Relaxed surfaces of CaAl2O4 (Pnma)

Miller indices refer to the conventional cell with roughly a = 8.9 Å, b = 2.9 Å, c = 10.3 Å. A slab's termination, or an adsorbate's site, needn't be the most stable one. Unless it was free, the lattice is the bulk crystal's, which may come from another functional.

A (111) slab (32 Al, 16 Ca and 64 O atoms), relaxed in r2SCAN:
112
Lattice="9.3484 0 0 0.8781 10.6561 0 0 0 25.5211" pbc="T T F"
O 6.947 10.016 6.619
Ca 7.147 2.856 7.002
O 5.047 7.709 6.984
Ca 1.9 3.72 7.391
Al 5.497 9.363 7.359
Ca 1.852 9.758 7.395
O 9.086 3.567 7.477
O 3.669 5.068 7.451
O 4.078 10.373 7.509
O 2.136 7.559 7.589
Al 3.725 6.807 7.763
O 8.713 6.228 7.987
Al 7.845 10.169 8.097
O 6.17 4.317 8.204
O 7.594 1.151 8.278
Ca 6.598 6.551 8.29
O 3.514 2.515 8.568
Al 0.862 6.864 8.591
O 9.281 9.287 8.611
O 1.207 0.954 8.715
Al 4.519 4.05 8.686
Al 2.996 0.817 8.891
Al 8.969 4.619 8.958
O 6.426 9.421 9.022
O 1.366 5.181 9.224
Al 8.987 1.48 9.354
O 4.316 6.968 9.407
O 9.133 3.083 10.052
O 0.878 7.623 10.198
O 4.313 10.435 10.318
O 4.157 4.518 10.356
O 8.426 5.47 10.526
Al 9.297 9.196 10.481
O 8.484 0.416 10.692
Ca 2.209 3.337 10.777
Al 5.935 9.346 10.802
Al 4.2 6.232 11.017
Ca 2.891 8.751 11.001
O 6.642 3.469 11.195
O 7.728 8.807 11.24
Al 0.8 6.157 11.338
O 4.303 2.07 11.396
Al 8.348 3.841 11.595
O 5.081 7.941 11.558
Ca 6.539 1.316 11.675
O 1.621 1.239 11.826
O 2.614 6.498 11.805
Al 5.002 3.684 11.859
Ca 7.065 6.539 11.907
Al 3.38 0.691 12.09
O 0.903 9.328 12.113
O 0.705 4.51 12.192
Al 9.353 0.523 12.407
O 5.093 5.461 12.441
O 5.825 10.318 12.37
O 8.558 2.29 12.746
O 9.261 6.97 12.775
O 3.377 3.799 13.08
Al 8.466 8.737 13.114
O 3.524 9.599 13.151
O 7.765 4.75 13.329
Al 5.09 8.569 13.431
O 8.445 10.588 13.408
Ca 1.405 2.721 13.614
O 5.856 2.763 13.716
Al 3.469 5.576 13.662
O 6.85 8.021 13.695
Ca 1.932 7.944 13.846
Al 9.471 5.419 13.926
O 3.389 1.319 13.963
O 4.168 7.19 14.125
Al 7.67 3.104 14.183
O 0.742 0.453 14.281
O 1.828 5.791 14.326
Ca 5.579 0.509 14.52
Al 4.271 3.029 14.504
Ca 6.262 5.924 14.744
Al 3.413 10.571 14.719
O 9.335 8.844 14.829
Al 8.522 0.064 15.04
O 9.392 3.79 14.995
O 4.314 4.742 15.165
O 5.035 9.482 15.203
O 7.593 1.637 15.323
O 8.686 6.177 15.469
O 4.155 2.292 16.114
Al 8.832 7.78 16.167
O 7.104 4.079 16.297
O 2.922 10.496 16.499
Al 8.85 4.642 16.563
Al 5.474 8.444 16.63
Al 3.951 5.21 16.835
O 7.263 8.306 16.806
Al 7.608 2.396 16.93
O 9.416 10.63 16.911
O 4.956 6.746 16.953
Ca 1.873 2.709 17.231
O 0.876 8.109 17.243
O 2.3 4.943 17.317
Al 1.503 9.747 17.424
O 9.106 3.032 17.534
Al 4.745 2.454 17.758
O 6.335 1.701 17.932
O 8.732 5.693 18.044
O 5.27 9.543 18.012
O 4.802 4.192 18.07
Ca 6.571 5.54 18.13
Ca 7.496 10.158 18.126
Al 3.851 10.554 18.162
O 3.424 1.551 18.537
Ca 1.323 6.404 18.519
O 2.401 9.9 18.902

A (110) slab (32 Al, 16 Ca and 64 O atoms), relaxed in r2SCAN:
112
Lattice="9.3484 0 0 0 10.3012 0 0 0 26.5516" pbc="T T F"
O 3.874 4.625 7.596
O 8.739 5.211 7.565
O 4.906 7.768 7.698
Ca 2.539 2.877 7.992
Al 3.911 6.34 7.955
Ca 6.845 6.546 8.105
Al 0.624 6.252 8.278
O 2.285 6.846 8.352
O 9.104 7.805 8.451
O 6.547 3.889 8.555
O 3.575 10.073 8.747
O 8.337 0.573 8.824
O 4.279 2.345 9.133
Al 8.216 4.294 9.083
Al 4.853 4.099 9.243
Al 4.879 8.934 9.19
Al 8.271 9.177 9.16
Ca 6.473 1.719 9.409
Ca 1.898 8.911 9.431
O 4.916 5.955 9.472
O 6.673 8.57 9.568
O 1.563 1.574 9.713
O 0.647 5.131 9.664
Al 3.427 1.037 10.172
O 8.463 2.944 10.318
O 7.689 5.51 10.335
Al 9.203 1.142 10.423
O 3.292 4.451 10.397
Al 3.415 6.265 10.649
O 4.065 8.027 10.582
O 5.021 0.166 10.739
O 9.255 9.431 10.665
Ca 1.409 3.468 11.103
Al 0.018 6.099 11.072
O 5.738 3.628 11.199
Ca 6.158 6.795 11.257
O 1.781 6.723 11.426
O 2.612 10.087 11.484
O 7.651 0.73 11.589
O 3.402 2.229 11.811
Al 7.463 4.106 11.774
Al 7.779 9.188 11.897
O 8.465 7.384 12.021
Al 4.256 9.274 12.029
Al 4.101 3.991 12.056
O 4.212 5.89 12.245
O 9.157 4.872 12.33
O 0.657 1.579 12.42
Ca 5.662 1.584 12.418
Ca 1.142 8.688 12.53
O 6.119 8.735 12.631
Al 2.482 1.057 12.9
O 2.425 4.428 13.059
O 6.827 5.372 13.061
O 7.582 2.921 13.212
Al 8.384 1.165 13.293
Al 2.566 6.315 13.259
O 3.367 8.071 13.34
O 4.122 0.221 13.491
O 8.524 9.579 13.492
Al 8.468 6.207 13.652
O 4.83 3.584 13.921
Ca 0.459 3.538 14.022
O 0.944 6.73 14.132
Ca 5.288 6.735 14.134
O 1.793 10.023 14.222
O 6.738 0.74 14.307
O 2.484 2.234 14.531
Al 6.693 4.123 14.523
Al 6.848 9.142 14.495
Al 3.171 4.038 14.654
O 7.547 7.379 14.74
Al 3.486 9.257 14.778
O 3.298 5.881 14.962
O 9.168 1.572 15.125
O 8.338 4.936 15.068
Ca 4.792 1.645 15.294
Ca 0.192 8.619 15.449
O 5.211 8.779 15.353
Al 1.583 0.948 15.479
O 5.928 5.317 15.813
Al 7.535 1.114 15.902
O 1.695 4.28 15.887
O 6.885 2.876 15.97
Al 1.747 6.293 16.129
O 3.26 0.359 16.216
O 2.486 8.095 16.234
O 7.658 9.602 16.155
Al 7.522 6.188 16.38
O 0.038 6.725 16.839
O 0.954 10.282 16.888
O 4.276 3.42 16.984
O 6.034 0.804 17.08
Ca 9.051 3.76 17.121
Ca 4.477 6.87 17.142
Al 6.096 9.249 17.309
Al 6.071 3.783 17.362
Al 2.678 4.026 17.391
O 6.671 7.496 17.418
Al 2.733 9.444 17.468
O 2.613 5.724 17.727
O 7.374 4.923 17.805
O 4.402 9.039 17.996
O 1.846 2.655 18.1
O 8.665 1.696 18.199
Al 0.977 1.102 18.274
Ca 4.105 1.395 18.447
Al 7.038 1.189 18.597
Ca 8.41 8.027 18.56
O 6.043 2.617 18.853
O 2.21 0.061 18.986
O 7.075 9.776 18.956

A (011) slab (32 Al, 16 Ca and 64 O atoms), relaxed in r2SCAN:
112
Lattice="8.8985 0 0 0 10.6922 0 0 0 25.5279" pbc="T T F"
O 6.564 4.629 7.617
O 6.784 9.976 7.617
O 0.496 0.236 7.681
O 3.953 5.582 7.681
O 3.646 0.553 7.788
O 0.042 3.288 7.816
O 0.804 5.899 7.788
O 4.407 8.634 7.816
Ca 6.502 2.336 7.903
Al 8.262 4.919 7.923
Ca 6.846 7.682 7.903
Al 5.086 10.265 7.923
Ca 2.342 4.277 8.276
Ca 2.108 9.623 8.276
Al 0.56 1.758 8.453
Al 3.89 7.104 8.453
O 4.464 3.034 8.571
O 8.884 8.38 8.571
Al 5.146 4.739 8.893
Al 8.202 10.085 8.893
O 5.496 0.579 9.422
Al 3.797 1.527 9.424
O 7.852 5.925 9.422
Al 0.653 6.873 9.424
O 8.112 1.319 9.539
O 5.236 6.665 9.539
O 1.889 2.066 9.606
O 2.561 7.412 9.606
O 6.321 4.021 10.361
O 3.805 4.846 10.444
O 7.027 9.367 10.361
O 0.644 10.192 10.444
O 0.962 5.281 10.577
O 3.488 10.627 10.577
Al 8.079 4.578 10.683
Al 5.269 9.924 10.683
Al 0.493 1.236 11.072
Ca 6.58 1.794 11.117
Al 3.956 6.582 11.072
Ca 6.768 7.14 11.117
O 4.234 2.309 11.25
O 0.215 7.655 11.25
O 8.646 3.009 11.477
Ca 2.176 3.604 11.463
O 4.702 8.355 11.477
Ca 2.274 8.951 11.463
Al 4.982 4.061 11.731
Al 8.365 9.407 11.731
O 5.483 0.047 12.251
O 8.191 0.523 12.315
Al 3.7 0.847 12.27
O 7.865 5.393 12.251
O 5.157 5.869 12.315
Al 0.749 6.194 12.27
O 1.81 1.328 12.441
O 2.64 6.674 12.441
O 6.259 3.25 13.087
O 7.089 8.596 13.087
O 3.742 4.056 13.213
O 0.708 9.402 13.213
Al 8.149 3.731 13.258
O 1.033 4.531 13.277
Al 5.198 9.077 13.258
O 3.416 9.877 13.277
Al 0.533 0.517 13.797
Al 3.916 5.863 13.797
Ca 6.625 0.974 14.065
O 4.196 1.57 14.051
Ca 6.723 6.32 14.065
O 0.253 6.916 14.051
O 8.683 2.27 14.278
O 4.665 7.616 14.278
Ca 2.131 2.784 14.411
Ca 2.319 8.13 14.411
Al 4.943 3.342 14.456
Al 8.405 8.688 14.456
Al 3.629 0 14.845
Al 0.82 5.346 14.845
O 7.937 4.643 14.951
O 5.411 9.989 14.951
O 5.094 5.079 15.084
O 8.254 10.425 15.084
O 1.871 0.558 15.167
O 2.578 5.904 15.167
O 6.338 2.512 15.922
O 7.01 7.858 15.922
O 3.662 3.259 15.989
O 0.787 8.605 15.989
Al 8.246 3.052 16.103
O 1.046 4 16.106
Al 5.102 8.398 16.103
O 3.403 9.346 16.106
Al 3.753 5.185 16.635
Al 0.696 10.532 16.635
O 0.015 1.545 16.957
O 4.435 6.891 16.957
Al 5.009 2.82 17.075
Al 8.339 8.166 17.075
Ca 6.791 0.302 17.252
Ca 6.557 5.648 17.252
Ca 2.053 2.243 17.624
Al 0.637 5.006 17.605
Ca 2.396 7.589 17.624
Al 3.813 10.352 17.605
O 4.491 1.291 17.712
O 8.095 4.026 17.74
O 8.857 6.637 17.712
O 5.253 9.372 17.74
O 4.945 4.342 17.847
O 8.403 9.688 17.847
O 2.335 5.295 17.911
O 2.114 10.641 17.911

A (001) slab (8 Al, 4 Ca and 16 O atoms), relaxed in r2SCAN with the first 12 atoms held:
28
Lattice="2.865 0 0 0 8.8985 0 0 0 24.6094" pbc="T T F"
O 2.149 5.137 10.47
Al 2.149 0.723 10.787
Al 0.716 3.9 10.871
O 2.149 2.641 11.31
Ca 0.716 6.743 11.335
O 0.716 0.233 11.949
O 0.716 4.682 12.661
Ca 0.716 2.294 13.274
O 2.149 7.09 13.3
Al 0.716 8.349 13.739
Al 2.149 5.172 13.822
O 2.149 0.687 14.139
O 2.149 8.82 7.603
Ca 2.149 2.049 8.16
O 0.716 6.318 8.26
Al 0.716 8.189 8.539
O 0.716 3.875 8.647
Al 2.149 5.271 8.65
O 0.716 1.137 9.587
O 2.149 7.912 9.977
O 2.149 3.463 14.632
O 0.716 5.586 15.022
Al 2.149 0.822 15.96
O 0.716 8.325 15.962
Al 0.716 3.74 16.071
O 0.716 1.868 16.349
Ca 2.149 6.499 16.45
O 2.149 4.37 17.006

A (101) slab (24 Al, 12 Ca and 48 O atoms), relaxed in r2SCAN with the first 36 atoms held:
84
Lattice="2.865 0 0 0 13.6125 0 0 0 35.8928" pbc="T T F"
Ca 2.149 10.898 13.893
O 2.149 4.428 14.244
Al 2.149 8.029 14.249
O 0.716 12.603 14.543
O 2.149 1.01 14.615
Al 0.716 5.583 14.91
O 0.716 9.184 14.915
Ca 0.716 2.715 15.266
O 2.149 6.695 15.584
Al 2.149 13.108 15.741
O 2.149 11.242 16.32
O 0.716 4.74 16.672
Al 0.716 10.042 16.708
O 2.149 2.397 17.045
O 0.716 13.599 16.981
O 2.149 8.897 17.309
Ca 0.716 7.091 17.365
Al 2.149 4.181 17.802
Al 0.716 1.636 18.091
Ca 2.149 12.339 18.528
O 0.716 10.532 18.583
O 0.716 3.42 18.848
O 2.149 5.831 18.912
O 2.149 1.077 19.221
Al 2.149 9.387 19.185
O 0.716 8.187 19.573
Al 0.716 6.321 20.151
O 0.716 12.734 20.309
Ca 2.149 3.102 20.627
Al 2.149 0.234 20.983
O 2.149 10.245 20.978
O 0.716 4.807 21.277
O 2.149 6.827 21.349
O 0.716 1.389 21.649
Al 0.716 11.4 21.644
Ca 0.716 8.532 22
O 2.149 11.837 7.706
O 2.149 8.324 7.903
Ca 0.716 10.015 8.17
Al 0.716 12.928 8.262
O 2.149 0.555 8.595
Al 2.149 7.313 9.218
O 2.149 5.49 9.472
Al 0.716 4.366 10.017
O 0.716 12.469 10.061
Ca 0.716 1.201 10.267
O 2.149 3.159 10.296
O 0.716 7.625 10.345
O 2.149 10.051 10.291
Al 2.149 11.898 11.043
Al 0.716 9.429 11.354
O 0.716 4.699 11.82
Ca 2.149 6.51 11.904
O 0.716 11.135 12.139
O 2.149 0.001 12.17
Al 2.149 3.519 12.452
O 2.149 8.809 12.503
O 0.716 2.382 12.757
Al 0.716 0.472 13.344
O 0.716 6.888 13.59
O 2.149 12.542 22.302
Al 2.149 5.345 22.548
O 2.149 3.435 23.136
Al 0.716 2.298 23.441
O 0.716 10.62 23.39
O 0.716 5.816 23.723
O 2.149 8.294 23.754
Ca 0.716 12.92 23.989
O 2.149 1.118 24.073
Al 2.149 10.001 24.539
Al 0.716 7.532 24.849
O 2.149 11.804 25.547
O 0.716 2.658 25.597
Ca 2.149 4.616 25.626
O 0.716 9.378 25.602
O 2.149 6.96 25.832
Al 2.149 1.451 25.875
O 0.716 0.327 26.421
Al 0.716 12.116 26.675
O 0.716 5.262 27.298
Al 2.149 6.501 27.631
Ca 2.149 9.415 27.723
O 0.716 11.106 27.99
O 0.716 7.592 28.187

A (111) slab (48 Al, 24 Ca and 96 O atoms), relaxed in r2SCAN with the first 66 atoms held:
168
Lattice="9.3484 0 0 0.8781 10.6561 0 0 0 30.7938" pbc="T T F"
O 0.748 4.53 12.351
O 5.109 5.467 12.495
O 5.861 10.248 12.454
Al 9.213 0.537 12.556
O 9.35 6.932 12.738
O 8.468 2.328 12.783
O 3.361 3.794 13.026
Al 8.606 8.724 12.965
O 3.487 9.668 13.067
O 7.722 4.731 13.17
Al 5.143 8.705 13.363
O 8.475 10.554 13.406
Al 3.493 5.602 13.549
Ca 1.393 2.735 13.647
O 5.737 2.786 13.551
Ca 1.964 8.052 13.688
O 6.968 8.049 13.798
O 3.355 1.291 13.919
Al 9.378 5.421 13.904
O 4.237 7.271 14.239
Al 7.563 3.141 14.253
O 0.624 0.513 14.36
Ca 5.628 0.511 14.469
Ca 6.199 5.828 14.51
Al 4.1 2.96 14.609
O 1.855 5.776 14.606
O 9.344 8.665 14.752
Al 3.327 10.514 14.794
O 9.218 3.832 14.987
O 4.231 4.769 15.131
O 4.983 9.55 15.091
Al 9.213 10.495 15.193
O 7.59 1.63 15.419
O 8.472 6.234 15.375
Al 7.728 8.026 15.601
O 2.483 3.096 15.663
O 2.609 8.97 15.703
O 6.844 4.033 15.807
Al 4.265 8.007 16
O 7.596 9.856 16.042
O 4.859 2.088 16.187
Al 2.615 4.904 16.185
Ca 0.515 2.037 16.284
Ca 1.086 7.354 16.325
O 6.09 7.351 16.434
Al 8.5 4.723 16.541
O 2.477 0.593 16.555
Al 6.685 2.443 16.889
O 3.359 6.573 16.875
O 9.972 10.472 16.996
Ca 5.321 5.13 17.146
Ca 5.628 10.469 17.105
Al 3.222 2.262 17.245
O 0.977 5.078 17.243
O 8.466 7.967 17.388
Al 2.449 9.816 17.431
O 8.34 3.134 17.624
O 4.105 8.852 17.727
O 3.353 4.071 17.767
Al 8.335 9.797 17.829
O 7.594 5.536 18.011
O 6.712 0.932 18.055
Al 6.85 7.328 18.237
O 1.605 2.398 18.299
O 1.731 8.272 18.34
O 5.966 3.335 18.443
O 7.055 9.872 6.622
Ca 7.428 2.642 6.928
O 5.03 7.763 7.143
O 9.205 3.694 7.415
Ca 6.543 6.117 7.447
Ca 1.953 9.824 7.413
Ca 2.02 3.993 7.467
O 2.058 7.559 7.497
Al 5.586 9.398 7.473
O 4.193 10.445 7.542
O 3.934 5.199 7.573
Al 3.653 6.912 7.915
O 6.239 3.997 8.035
O 8.02 0.932 8.074
O 8.606 6.262 8.054
Al 7.996 10.066 8.068
O 3.501 2.564 8.583
Al 0.708 7.099 8.584
O 9.343 9.038 8.588
Al 4.646 3.964 8.745
O 1.324 0.808 8.898
Al 3.104 0.84 8.976
Al 9.018 4.645 8.981
O 6.54 9.625 9.082
O 1.376 5.277 9.26
Al 9.119 1.404 9.445
O 3.902 7.215 9.586
O 9.167 3.057 10.026
O 4.251 4.591 10.346
O 0.925 7.612 10.275
O 4.399 10.401 10.359
Al 9.314 9.17 10.482
O 8.516 5.401 10.573
O 8.366 0.366 10.652
Al 5.973 9.371 10.819
Ca 2.26 3.319 10.863
Ca 2.908 8.819 10.946
Al 4.207 6.27 11.044
O 6.605 3.446 11.091
O 7.759 8.744 11.242
O 4.232 2.034 11.34
Al 0.841 6.084 11.317
Al 8.308 3.808 11.617
O 5.164 7.922 11.589
Ca 6.491 1.327 11.686
O 1.518 1.227 11.841
Ca 7.113 6.523 11.807
Al 5.01 3.631 11.962
O 2.675 6.448 11.99
O 0.879 9.348 12.098
Al 3.306 0.668 12.164
Al 3.409 7.197 18.63
O 6.713 9.172 18.695
O 4.039 1.416 18.804
Al 1.704 4.234 18.832
Ca 8.95 1.341 18.987
O 5.196 6.638 18.953
Ca 9.571 6.537 19.108
Al 7.754 4.056 19.177
O 2.429 10.598 19.204
Al 5.874 1.78 19.476
O 2.482 5.83 19.453
O 9.182 9.776 19.552
Al 2.507 1.595 19.75
O 9.458 4.418 19.702
Ca 4.684 9.701 19.847
Ca 4.454 4.545 19.931
Al 1.619 9.15 19.974
O 7.696 7.498 20.142
O 7.546 2.463 20.221
Al 7.627 9.351 20.312
O 2.463 3.273 20.448
O 3.193 8.12 20.435
O 5.789 0.252 20.519
O 6.895 4.807 20.768
O 2.812 0.65 21.208
Al 6.944 6.46 21.349
O 5.338 2.587 21.534
O 1.052 8.895 21.712
Al 7.045 3.219 21.812
Al 3.61 7.025 21.818
O 5.39 7.057 21.896
Al 2.068 3.9 22.049
Al 6.006 0.766 22.21
O 3.213 5.3 22.211
O 7.597 9.482 22.206
O 7.456 1.602 22.74
O 8.043 6.933 22.72
Al 8.944 8.455 22.726
O 0.476 3.867 22.759
Al 3.061 0.952 22.879
O 2.78 2.665 23.22
O 4.657 0.306 23.297
Ca 0.171 1.747 23.347
Ca 4.694 3.871 23.327
O 3.4 8.075 23.252
Al 2.006 9.123 23.321
O 6.857 4.17 23.379
Ca 5.64 8.696 23.381
O 1.684 0.101 23.651
Ca 8.635 5.222 23.866
O 9.886 8.648 24.172

A (110) slab (48 Al, 24 Ca and 96 O atoms), relaxed in r2SCAN with the first 66 atoms held:
168
Lattice="9.3484 0 0 0 10.3012 0 0 0 32.006" pbc="T T F"
O 6.844 5.353 12.964
Al 2.449 1.057 13.054
O 2.483 4.41 13.065
Al 2.615 6.292 13.107
O 7.59 2.931 13.205
O 3.359 8.082 13.347
Al 8.335 1.141 13.444
Al 8.5 6.208 13.497
O 8.466 9.561 13.486
O 4.105 0.202 13.587
O 4.859 3.57 13.83
Ca 0.515 3.545 13.936
Ca 5.321 6.756 13.979
O 0.977 6.731 14.085
O 1.731 10.099 14.328
O 6.718 0.741 14.429
Al 6.685 4.093 14.418
Al 6.85 9.16 14.471
O 2.477 2.219 14.568
O 7.594 7.37 14.711
Al 3.222 4.009 14.808
O 3.353 5.891 14.85
Al 3.387 9.244 14.861
O 8.34 4.949 14.951
O 9.094 1.58 15.194
Ca 4.75 1.606 15.3
Ca 0.208 8.696 15.342
O 5.212 8.721 15.449
O 5.966 5.353 15.692
Al 1.571 1.057 15.781
O 1.605 4.41 15.792
Al 1.736 6.292 15.835
O 6.712 2.931 15.932
O 2.481 8.082 16.074
Al 7.457 1.141 16.171
Al 7.622 6.208 16.225
O 7.588 9.561 16.214
O 3.227 0.202 16.314
O 3.981 3.57 16.557
Ca 8.985 3.545 16.664
Ca 4.443 6.756 16.706
O 0.099 6.731 16.812
Al 5.806 4.093 17.145
O 0.853 10.099 17.055
O 5.84 0.741 17.156
Al 5.972 9.16 17.198
O 1.599 2.219 17.295
O 6.716 7.37 17.438
Al 2.344 4.009 17.535
O 2.475 5.891 17.577
Al 2.509 9.244 17.588
O 7.462 4.949 17.678
O 8.216 1.58 17.921
Ca 3.872 1.606 18.027
Ca 8.678 8.696 18.07
O 4.334 8.721 18.176
O 5.088 5.353 18.419
Al 0.693 1.057 18.509
O 0.727 4.41 18.519
Al 0.858 6.292 18.562
O 5.834 2.931 18.659
O 1.603 8.082 18.801
Al 6.579 1.141 18.899
O 6.71 9.561 18.941
O 2.349 0.202 19.042
Al 6.744 6.208 18.952
O 8.78 5.234 7.533
O 3.906 4.624 7.567
O 4.947 7.783 7.71
Al 3.967 6.333 7.93
Ca 2.555 2.907 8.048
Ca 6.891 6.545 8.086
Al 0.677 6.245 8.271
O 2.354 6.818 8.438
O 6.587 3.862 8.529
O 9.164 7.803 8.499
O 3.584 10.08 8.785
O 8.361 0.586 8.865
Al 8.249 4.281 9.045
O 4.299 2.328 9.151
Al 4.892 8.949 9.217
Al 8.312 9.19 9.18
Al 4.902 4.072 9.258
Ca 6.486 1.699 9.45
O 4.957 5.935 9.441
Ca 1.926 8.918 9.484
O 0.682 5.083 9.624
O 6.708 8.593 9.61
O 1.567 1.57 9.76
Al 3.424 1.046 10.233
O 8.46 2.962 10.345
O 7.724 5.539 10.255
O 3.305 4.43 10.367
Al 9.212 1.144 10.516
Al 3.418 6.253 10.551
O 4.078 8.021 10.578
O 9.262 9.449 10.702
O 5.016 0.151 10.791
Al 0.035 6.1 10.994
Ca 1.442 3.449 11.112
O 5.747 3.613 11.148
Ca 6.17 6.786 11.189
O 1.79 6.731 11.377
O 2.606 10.081 11.545
O 7.621 0.735 11.632
Al 7.484 4.061 11.715
O 3.394 2.197 11.847
Al 7.748 9.207 11.869
O 8.479 7.383 11.981
Al 4.102 3.969 12.079
Al 4.225 9.273 12.072
O 4.221 5.9 12.162
O 9.184 4.886 12.266
O 0.615 1.561 12.456
Ca 5.645 1.583 12.466
Ca 1.146 8.721 12.549
O 6.109 8.716 12.667
O 3.084 3.566 19.339
Ca 8.047 3.57 19.457
Ca 3.549 6.733 19.54
O 8.578 6.712 19.55
O 0.009 10.037 19.74
O 4.972 0.75 19.844
Al 4.968 4.123 19.934
Al 5.092 9.12 19.927
O 0.714 2.232 20.025
Al 1.445 4.056 20.137
O 5.799 7.348 20.159
Al 1.71 9.212 20.291
O 1.572 5.885 20.374
O 6.588 4.93 20.461
O 7.403 1.58 20.629
Ca 3.023 1.635 20.817
Ca 7.751 8.599 20.894
O 3.447 8.764 20.858
Al 9.159 0.949 21.012
O 4.178 5.302 21.215
O 9.28 4.298 21.304
O 5.115 2.87 21.428
Al 5.775 1.102 21.455
Al 9.33 6.294 21.49
O 5.888 9.58 21.639
O 0.733 8.113 21.661
O 1.47 0.388 21.751
Al 5.769 6.197 21.773
O 7.626 6.72 22.246
O 2.485 3.442 22.396
O 8.511 10.233 22.382
Ca 7.267 3.767 22.522
O 4.236 0.784 22.565
Ca 2.708 6.85 22.556
Al 4.291 9.223 22.748
Al 4.301 3.799 22.789
Al 0.882 4.039 22.825
O 4.894 7.479 22.855
Al 0.944 9.432 22.961
O 0.832 5.736 23.141
O 5.609 4.929 23.221
O 0.029 2.653 23.507
O 2.607 9.013 23.477
O 6.839 1.667 23.568
Al 8.516 1.094 23.735
Ca 2.302 1.395 23.92
Ca 6.638 8.058 23.958
Al 5.226 1.182 24.076
O 4.246 2.632 24.296
O 5.287 9.775 24.439
O 0.413 0.084 24.473

A (011) slab (48 Al, 24 Ca and 96 O atoms), relaxed in r2SCAN with the first 60 atoms held:
168
Lattice="8.8985 0 0 0 10.6922 0 0 0 31.0484" pbc="T T F"
O 1.808 1.331 12.497
O 2.641 6.677 12.497
O 6.258 3.248 13.031
O 7.09 8.594 13.031
Al 8.175 3.752 13.171
Al 5.172 9.098 13.171
O 3.762 4.057 13.256
O 0.687 9.403 13.256
O 1.016 4.576 13.4
O 3.433 9.922 13.4
Al 0.55 0.524 13.76
Al 3.9 5.87 13.76
Ca 6.605 0.971 13.884
Ca 6.743 6.317 13.884
O 4.217 1.562 14.049
O 0.233 6.909 14.049
O 8.666 2.248 14.239
O 4.682 7.594 14.239
Ca 2.155 2.84 14.404
Ca 2.294 8.186 14.404
Al 4.999 3.287 14.528
Al 8.349 8.633 14.528
O 7.882 4.581 14.888
O 5.466 9.927 14.888
O 5.137 5.1 15.033
O 8.211 10.446 15.033
Al 3.726 0.059 15.117
Al 0.723 5.405 15.117
O 1.808 0.563 15.258
O 2.641 5.909 15.258
O 6.258 2.48 15.791
O 7.09 7.826 15.791
Al 8.175 2.984 15.931
Al 5.172 8.33 15.931
O 3.762 3.289 16.016
O 0.687 8.635 16.016
O 1.016 3.808 16.16
O 3.433 9.154 16.16
Al 3.9 5.102 16.52
Al 0.55 10.448 16.52
Ca 6.605 0.203 16.644
Ca 6.743 5.549 16.644
O 4.217 0.795 16.809
O 0.233 6.141 16.809
O 8.666 1.481 17
O 4.682 6.827 17
Ca 2.155 2.072 17.164
Ca 2.294 7.418 17.164
Al 4.999 2.519 17.289
Al 8.349 7.865 17.289
O 7.882 3.813 17.649
O 5.466 9.16 17.649
O 5.137 4.332 17.793
O 8.211 9.678 17.793
Al 0.723 4.638 17.878
Al 3.726 9.984 17.878
O 2.641 5.141 18.018
O 1.808 10.487 18.018
O 6.258 1.712 18.551
O 7.09 7.059 18.551
O 6.576 4.637 7.596
O 6.772 9.983 7.596
O 0.5 0.229 7.679
O 3.949 5.575 7.679
O 3.625 0.561 7.795
O 0.054 3.296 7.823
O 0.824 5.907 7.795
O 4.395 8.642 7.823
Ca 6.494 2.345 7.877
Al 8.277 4.93 7.901
Ca 6.854 7.691 7.877
Al 5.071 10.276 7.901
Ca 2.342 4.291 8.341
Ca 2.108 9.637 8.341
Al 0.561 1.756 8.442
Al 3.888 7.102 8.442
O 4.465 3.031 8.578
O 8.882 8.378 8.578
Al 5.154 4.739 8.888
Al 8.193 10.085 8.888
O 5.484 0.582 9.404
Al 3.788 1.528 9.449
O 7.864 5.928 9.404
Al 0.661 6.874 9.449
O 8.11 1.312 9.519
O 5.238 6.658 9.519
O 1.865 2.049 9.64
O 2.584 7.395 9.64
O 6.33 4.022 10.334
O 7.017 9.369 10.334
O 3.795 4.834 10.447
O 0.654 10.18 10.447
Al 8.102 4.581 10.64
O 0.978 5.277 10.583
Al 5.246 9.927 10.64
O 3.471 10.623 10.583
Al 0.52 1.233 11.05
Ca 6.576 1.804 11.057
Al 3.93 6.579 11.05
Ca 6.771 7.15 11.057
O 4.219 2.298 11.261
O 0.231 7.644 11.261
O 8.672 3.015 11.457
Ca 2.176 3.621 11.512
O 4.676 8.362 11.457
Ca 2.273 8.967 11.512
Al 4.986 4.044 11.747
Al 8.361 9.39 11.747
O 5.469 0.036 12.203
O 7.879 5.383 12.203
O 8.199 0.525 12.272
O 5.149 5.871 12.272
Al 3.699 0.844 12.356
Al 0.75 6.19 12.356
Al 8.148 2.199 18.693
Al 5.199 7.545 18.693
O 3.75 2.518 18.776
O 1.02 3.007 18.845
O 0.7 7.864 18.776
O 3.429 8.353 18.845
Al 3.912 4.345 19.302
Al 0.537 9.691 19.302
Ca 6.722 4.768 19.537
Ca 6.626 10.114 19.537
O 4.223 0.028 19.591
O 0.226 5.374 19.591
O 8.668 0.745 19.787
O 4.68 6.091 19.787
Ca 2.127 1.239 19.991
Al 4.969 1.81 19.998
Ca 2.322 6.585 19.991
Al 8.379 7.157 19.998
Al 0.797 3.808 20.408
Al 3.653 9.155 20.408
O 7.92 3.112 20.466
O 5.428 8.458 20.466
O 5.103 3.555 20.601
O 8.245 8.901 20.601
O 2.568 4.367 20.714
O 1.881 9.713 20.714
O 6.314 0.994 21.409
O 7.034 6.34 21.409
O 3.661 1.731 21.529
O 0.789 7.077 21.529
Al 8.237 1.515 21.599
O 1.034 2.461 21.645
Al 5.111 6.861 21.599
O 3.415 7.807 21.645
Al 3.744 3.65 22.16
Al 0.705 8.996 22.16
O 0.016 0.012 22.47
O 4.433 5.358 22.47
Al 5.01 1.287 22.607
Al 8.338 6.633 22.607
Ca 6.557 4.098 22.707
Ca 6.791 9.444 22.707
Al 0.621 3.459 23.147
Al 3.828 8.805 23.147
Ca 2.045 0.698 23.171
O 8.845 5.094 23.226
Ca 2.405 6.044 23.171
O 4.503 10.44 23.226
O 8.074 2.482 23.254
O 5.273 7.828 23.254
O 4.95 2.814 23.37
O 8.398 8.16 23.37
O 2.323 3.752 23.452
O 2.126 9.098 23.452
